Relaxed structures from a DFT study of the aqueous cleavage of the Si-O bond of Si(CH3)3-OSiH3 (a cluster model of a low-k organosilicate) by HO2⁻ (keeping its O-O bond); 3 further explicit waters

They can include metastable forms and fragments. Learned potentials proposed many of the starting structures.

The reactants' complex (3 C, 19 H, 6 O and 2 Si atoms, charge -1, singlet), relaxed in B3LYP-D4 in a continuum of water:
30
pbc="F F F"
C -0.162 2.02 2.741
Si 0.355 0.829 1.402
C 1.412 -0.544 2.076
C 1.191 1.721 -0.002
O -1.04 0.104 0.791
Si -2.643 0.481 0.689
O 0.185 -1.58 -1.9
O -0.469 -2.191 -0.742
O -1.148 0.571 -2.617
O 2.744 -1.566 -1.369
O -0.358 -3.235 -3.86
H -0.69 1.499 3.557
H 0.724 2.516 3.171
H -0.827 2.806 2.345
H 1.663 -1.274 1.291
H 2.356 -0.137 2.478
H 0.895 -1.076 2.891
H 1.48 1.019 -0.8
H 2.103 2.23 0.353
H 0.523 2.483 -0.437
H -3.304 -0.559 -0.13
H -2.832 1.814 0.065
H -3.247 0.501 2.045
H -0.661 -1.415 -0.173
H -0.813 1.292 -2.065
H -0.64 -0.244 -2.309
H 1.748 -1.557 -1.555
H 2.867 -0.914 -0.665
H -1.246 -3.001 -4.166
H -0.166 -2.591 -3.103

The products' complex (3 C, 19 H, 6 O and 2 Si atoms, charge -1, singlet), relaxed in B3LYP-D4 in a continuum of water:
30
pbc="F F F"
C 2.549 0.514 2.315
Si 1.13 1.008 1.217
C 0.213 2.494 1.861
C 1.687 1.223 -0.546
O -0.612 -1.367 -1.578
Si 0.254 -1.71 -2.895
O -0.082 -0.197 1.305
O 0.399 -1.454 0.752
O -2.907 -2.346 -0.739
O -2.865 -0.213 1.085
O -2.004 0.955 -1.479
H 3.322 1.302 2.31
H 3.018 -0.42 1.967
H 2.216 0.37 3.356
H 0.889 3.366 1.886
H -0.643 2.744 1.214
H -0.159 2.324 2.884
H 0.843 1.479 -1.204
H 2.425 2.041 -0.599
H 2.166 0.31 -0.931
H 1.661 -2.097 -2.569
H 0.344 -0.551 -3.837
H -0.323 -2.845 -3.683
H 0.005 -1.427 -0.203
H -2.733 -3.213 -0.344
H -2.972 -1.01 0.516
H -1.897 -0.175 1.244
H -2.023 -2.045 -1.11
H -2.447 0.809 -0.623
H -1.453 0.132 -1.573

An intermediate (3 C, 19 H, 6 O and 2 Si atoms, charge -1, singlet), relaxed in B3LYP-D4 in a continuum of water:
30
pbc="F F F"
C -1.471 0.543 0.626
Si -0.075 0.327 -0.641
C 1.086 -1.162 -0.715
C 0.158 1.658 -1.962
O 1.109 1.159 0.561
Si 1.565 2.685 0.859
O -1.448 -0.604 -1.662
O -0.988 -1.125 -2.944
O 1.28 -0.52 2.676
O -1.91 -2.775 -0.164
O -0.56 -2.667 2.324
H -2.458 0.183 0.3
H -1.561 1.616 0.862
H -1.212 0.031 1.565
H 2.113 -0.821 -0.925
H 1.112 -1.667 0.263
H 0.807 -1.907 -1.472
H 1.228 1.832 -2.16
H -0.33 1.42 -2.918
H -0.264 2.614 -1.606
H 2.22 2.757 2.196
H 2.544 3.2 -0.141
H 0.42 3.641 0.873
H -1.371 -0.492 -3.573
H 1.222 0.118 1.915
H 0.986 -0.013 3.448
H -1.745 -1.982 -0.753
H -1.527 -3.524 -0.643
H 0.049 -1.899 2.372
H -0.98 -2.625 1.436
